Relaxed structures: P42/mnm RuIn3(001) on Fm-3m YN(100)

1 cell of RuIn3(001) on 4 of YN(100), with [010] along [011]; the film is strained by −1.4% and −1.4% in the plane and +1.7% along its normal. The learned potential PET-MAD placed the film on the substrate, for up to three pairs of terminations. DFT then relaxed up to 6 Å on each side of the interface, with the rest of the substrate held and the rest of the film rigid, and the same atoms of each slab alone.

The interface (42 In, 40 N, 14 Ru and 40 Y atoms), relaxed in r2SCAN+rVV10:
136
Lattice="6.9108 0 0 0 6.9108 0 0 0 64" pbc="T T F"
Y 1.728 1.726 7.446
Y 5.183 1.726 7.446
Y 1.728 5.181 7.446
Y 5.183 5.181 7.446
N 3.451 3.452 7.483
N 6.906 3.452 7.483
N 3.451 6.907 7.483
N 6.906 6.907 7.483
Y 0.003 0 9.828
Y 3.459 0 9.828
N 1.723 1.727 9.81
N 5.178 1.727 9.81
Y 0.003 3.456 9.828
Y 3.459 3.456 9.828
N 1.723 5.182 9.81
N 5.178 5.182 9.81
N 0 0 12.28
N 3.455 0 12.28
Y 1.728 1.728 12.28
Y 5.183 1.728 12.28
N 0 3.455 12.28
N 3.455 3.455 12.28
Y 1.728 5.183 12.28
Y 5.183 5.183 12.28
Y 0 0 14.724
Y 3.455 0 14.724
N 1.728 1.728 14.724
N 5.183 1.728 14.724
Y 0 3.455 14.724
Y 3.455 3.455 14.724
N 1.728 5.183 14.724
N 5.183 5.183 14.724
N 0 0 17.167
N 3.455 0 17.167
Y 1.728 1.728 17.167
Y 5.183 1.728 17.167
N 0 3.455 17.167
N 3.455 3.455 17.167
Y 1.728 5.183 17.167
Y 5.183 5.183 17.167
Y 0 0 19.61
Y 3.455 0 19.61
N 1.728 1.728 19.61
N 5.183 1.728 19.61
Y 0 3.455 19.61
Y 3.455 3.455 19.61
N 1.728 5.183 19.61
N 5.183 5.183 19.61
N 0 0 22.054
N 3.455 0 22.054
Y 1.728 1.728 22.054
Y 5.183 1.728 22.054
N 0 3.455 22.054
N 3.455 3.455 22.054
Y 1.728 5.183 22.054
Y 5.183 5.183 22.054
Y 0 0 24.497
Y 3.455 0 24.497
N 1.728 1.728 24.497
N 5.183 1.728 24.497
Y 0 3.455 24.497
Y 3.455 3.455 24.497
N 1.728 5.183 24.497
N 5.183 5.183 24.497
N 3.471 0.008 26.932
Y 1.737 1.737 26.937
Y 5.188 1.734 26.932
N 0.01 3.462 26.935
Y 1.733 5.188 26.934
Y 5.191 5.189 26.933
N 0.002 0.005 26.985
N 3.462 3.458 26.985
Y 0 0.016 29.294
N 1.738 1.714 29.283
N 5.201 1.742 29.329
Y 3.479 3.476 29.304
N 1.757 5.205 29.279
N 5.194 5.186 29.31
Y 3.493 0.011 29.421
Y 6.901 3.459 29.45
In 1.836 1.74 31.601
In 1.717 5.283 31.57
In 5.162 1.784 31.883
In 5.239 5.228 31.863
Ru 0.154 3.474 32.557
Ru 3.399 6.875 32.774
In 2.638 4.936 34.437
In 1.662 1.4 34.593
In 5.1 0.25 34.656
In 6.215 3.424 34.927
Ru 1.612 3.542 36.45
In 0.529 5.915 36.487
Ru 6.384 1.354 36.623
In 3.941 2.431 36.553
In 1.597 1.343 38.285
In 6.358 3.525 38.274
In 5.074 0.045 38.488
In 2.893 4.807 38.489
Ru 2.912 0.067 40.234
In 3.993 2.426 40.235
Ru 5.057 4.793 40.236
In 0.529 5.88 40.236
In 5.075 0.044 41.983
In 2.898 4.803 41.985
In 1.6 1.343 42.183
In 6.359 3.524 42.198
Ru 6.343 1.353 43.937
In 3.977 2.421 43.936
Ru 1.616 3.501 43.938
In 0.538 5.889 43.933
In 1.597 1.343 45.687
In 6.358 3.525 45.677
In 5.074 0.045 45.891
In 2.893 4.807 45.892
Ru 2.912 0.067 47.637
In 3.993 2.426 47.638
Ru 5.057 4.793 47.638
In 0.529 5.88 47.639
In 5.075 0.044 49.385
In 2.898 4.803 49.388
In 1.6 1.343 49.586
In 6.359 3.524 49.6
Ru 6.353 1.349 51.297
In 3.972 2.421 51.344
Ru 1.606 3.51 51.3
In 0.529 5.881 51.371
In 1.601 1.35 53.054
In 6.34 3.469 53.068
In 5.124 0.111 53.29
In 2.901 4.804 53.254
Ru 5.056 4.855 54.838
Ru 2.842 0.122 54.988
In 3.93 2.55 55.271
In 0.699 5.298 55.305
In 0.809 1.262 56.273
In 5.022 6.849 56.574

The strained slab of P42/mnm RuIn3(001) alone (42 In and 14 Ru atoms), relaxed in r2SCAN+rVV10:
56
Lattice="6.9108 0 0 0 6.9108 0 0 0 38.4" pbc="T T F"
Ru 6.638 3.524 6.735
In 4.845 5.321 6.815
In 1.531 1.717 6.908
In 4.751 1.829 6.872
In 1.424 5.408 6.873
Ru 3.218 0.032 7.964
In 6.778 3.38 9.354
In 5.16 0.409 9.631
In 2.852 4.996 9.629
In 1.935 1.323 9.961
Ru 6.533 1.497 11.521
In 4.208 2.725 11.518
Ru 1.755 3.63 11.52
In 0.524 5.955 11.491
In 1.76 1.476 13.274
In 6.52 3.658 13.264
In 5.237 0.178 13.478
In 3.055 4.94 13.479
Ru 3.074 0.2 15.225
In 4.155 2.559 15.225
Ru 5.22 4.926 15.226
In 0.692 6.013 15.226
In 5.238 0.177 16.973
In 3.061 4.936 16.976
In 1.762 1.476 17.173
In 6.522 3.657 17.188
Ru 6.506 1.486 18.927
In 4.14 2.554 18.926
Ru 1.779 3.634 18.928
In 0.701 6.022 18.923
In 1.76 1.476 20.677
In 6.52 3.658 20.667
In 5.237 0.178 20.881
In 3.055 4.94 20.882
Ru 3.074 0.2 22.627
In 4.155 2.559 22.628
Ru 5.22 4.926 22.628
In 0.692 6.013 22.629
In 5.238 0.177 24.375
In 3.061 4.936 24.378
In 1.762 1.476 24.576
In 6.522 3.657 24.59
Ru 6.516 1.482 26.287
In 4.135 2.555 26.334
Ru 1.768 3.643 26.29
In 0.692 6.014 26.361
In 1.764 1.483 28.044
In 6.503 3.603 28.058
In 3.064 4.937 28.244
In 5.286 0.244 28.28
Ru 5.219 4.988 29.828
Ru 3.005 0.256 29.978
In 4.093 2.683 30.261
In 0.862 5.431 30.295
In 0.971 1.395 31.263
In 5.185 0.072 31.564

The interface (42 In, 40 N, 14 Ru and 40 Y atoms), relaxed in r2SCAN+rVV10:
136
Lattice="6.9108 0 0 0 6.9108 0 0 0 64" pbc="T T F"
Y 1.728 1.726 7.088
Y 5.183 1.726 7.088
N 3.451 3.452 7.125
N 6.906 3.452 7.125
Y 1.728 5.181 7.088
Y 5.183 5.181 7.088
N 3.451 6.907 7.125
N 6.906 6.907 7.125
Y 0.003 0 9.469
Y 3.459 0 9.469
N 1.723 1.727 9.452
N 5.178 1.727 9.452
Y 0.003 3.456 9.469
Y 3.459 3.456 9.469
N 1.723 5.182 9.452
N 5.178 5.182 9.452
N 0 0 11.922
N 3.455 0 11.922
Y 1.728 1.728 11.922
Y 5.183 1.728 11.922
N 0 3.455 11.922
N 3.455 3.455 11.922
Y 1.728 5.183 11.922
Y 5.183 5.183 11.922
Y 0 0 14.365
Y 3.455 0 14.365
N 1.728 1.728 14.365
N 5.183 1.728 14.365
Y 0 3.455 14.365
Y 3.455 3.455 14.365
N 1.728 5.183 14.365
N 5.183 5.183 14.365
N 0 0 16.809
N 3.455 0 16.809
Y 1.728 1.728 16.809
Y 5.183 1.728 16.809
N 0 3.455 16.809
N 3.455 3.455 16.809
Y 1.728 5.183 16.809
Y 5.183 5.183 16.809
Y 0 0 19.252
Y 3.455 0 19.252
N 1.728 1.728 19.252
N 5.183 1.728 19.252
Y 0 3.455 19.252
Y 3.455 3.455 19.252
N 1.728 5.183 19.252
N 5.183 5.183 19.252
N 0 0 21.695
N 3.455 0 21.695
Y 1.728 1.728 21.695
Y 5.183 1.728 21.695
N 0 3.455 21.695
N 3.455 3.455 21.695
Y 1.728 5.183 21.695
Y 5.183 5.183 21.695
Y 0 0 24.139
Y 3.455 0 24.139
N 1.728 1.728 24.139
N 5.183 1.728 24.139
Y 0 3.455 24.139
Y 3.455 3.455 24.139
N 1.728 5.183 24.139
N 5.183 5.183 24.139
N 3.466 0 26.609
N 6.904 0.006 26.579
Y 1.746 1.737 26.591
Y 5.178 1.733 26.587
N 0 3.445 26.609
N 3.467 3.444 26.607
Y 1.746 5.165 26.562
Y 5.174 5.164 26.591
N 1.757 1.719 28.897
N 1.732 5.179 28.895
N 5.192 5.154 28.897
Y 0.025 6.886 28.894
N 5.201 1.71 29.029
Y 0.047 3.492 29.014
Y 3.418 6.863 29.014
Y 3.441 3.469 29.094
In 5.384 1.528 31.261
In 0.423 6.487 31.991
In 3.195 0.389 32.756
In 6.523 3.714 32.76
Ru 2.112 4.799 33.135
Ru 3.93 2.983 33.153
In 1.878 2.652 34.799
In 4.256 5.039 34.797
In 5.399 1.506 34.973
In 0.745 6.174 35.076
In 3.069 0.4 36.82
Ru 0.67 1.456 36.796
In 6.511 3.843 36.797
Ru 5.456 6.243 36.796
In 5.436 1.492 38.53
In 0.676 6.22 38.54
In 1.971 2.773 38.745
In 4.153 4.922 38.744
In 3.071 0.393 40.491
Ru 4.135 2.76 40.491
In 6.518 3.847 40.492
Ru 1.99 4.944 40.49
In 1.977 2.77 42.241
In 4.153 4.921 42.238
In 0.678 6.22 42.439
In 5.437 1.49 42.453
In 3.056 0.387 44.191
Ru 0.695 1.468 44.194
In 6.528 3.856 44.189
Ru 5.421 6.231 44.192
In 5.436 1.492 45.932
In 0.676 6.22 45.943
In 1.971 2.773 46.147
In 4.153 4.922 46.146
In 3.071 0.393 47.893
Ru 4.135 2.76 47.894
In 6.518 3.847 47.895
Ru 1.99 4.944 47.893
In 1.977 2.77 49.644
In 4.153 4.921 49.641
In 0.678 6.22 49.841
In 5.437 1.49 49.856
In 3.058 0.393 51.579
Ru 0.677 1.469 51.562
In 6.521 3.853 51.593
Ru 5.44 6.232 51.562
In 5.424 1.482 53.331
In 0.694 6.22 53.333
In 1.924 2.709 53.532
In 4.2 4.988 53.533
Ru 4.09 2.82 55.165
Ru 2.031 4.88 55.165
In 3.065 0.392 55.398
In 6.516 3.85 55.387
In 5.481 1.431 56.93
In 0.63 6.274 56.918

The strained slab of P42/mnm RuIn3(001) alone (42 In and 14 Ru atoms), relaxed in r2SCAN+rVV10:
56
Lattice="6.9108 0 0 0 6.9108 0 0 0 40.32" pbc="T T F"
In 5.473 1.437 7.348
In 0.696 6.211 7.351
In 3.087 0.367 8.944
In 6.542 3.822 8.948
Ru 4.091 2.818 9.149
Ru 2.081 4.828 9.149
In 1.952 2.684 10.794
In 4.221 4.96 10.794
In 5.452 1.451 10.987
In 0.72 6.195 10.987
In 3.085 0.364 12.789
Ru 0.703 1.439 12.764
In 6.546 3.825 12.767
Ru 5.469 6.206 12.765
In 5.463 1.463 14.498
In 0.703 6.191 14.508
In 1.998 2.744 14.713
In 4.18 4.893 14.712
In 3.098 0.363 16.459
Ru 4.162 2.731 16.459
In 6.545 3.818 16.46
Ru 2.017 4.915 16.458
In 2.003 2.741 18.209
In 4.18 4.892 18.206
In 5.464 1.461 18.421
In 0.705 6.191 18.407
In 3.082 0.358 20.159
Ru 0.721 1.438 20.162
In 6.554 3.826 20.157
Ru 5.448 6.201 20.16
In 5.463 1.463 21.9
In 0.703 6.191 21.911
In 1.998 2.744 22.115
In 4.18 4.893 22.114
In 3.098 0.363 23.861
Ru 4.162 2.731 23.862
In 6.545 3.818 23.863
Ru 2.017 4.915 23.861
In 2.003 2.741 25.612
In 4.18 4.892 25.609
In 5.464 1.461 25.824
In 0.705 6.191 25.809
In 3.084 0.364 27.547
Ru 0.704 1.439 27.53
Ru 5.467 6.203 27.53
In 6.548 3.824 27.561
In 5.451 1.453 29.299
In 0.72 6.191 29.301
In 1.951 2.679 29.5
In 4.227 4.959 29.501
Ru 4.117 2.791 31.133
Ru 2.058 4.851 31.133
In 3.092 0.363 31.366
In 6.543 3.82 31.355
In 5.508 1.402 32.898
In 0.657 6.245 32.886
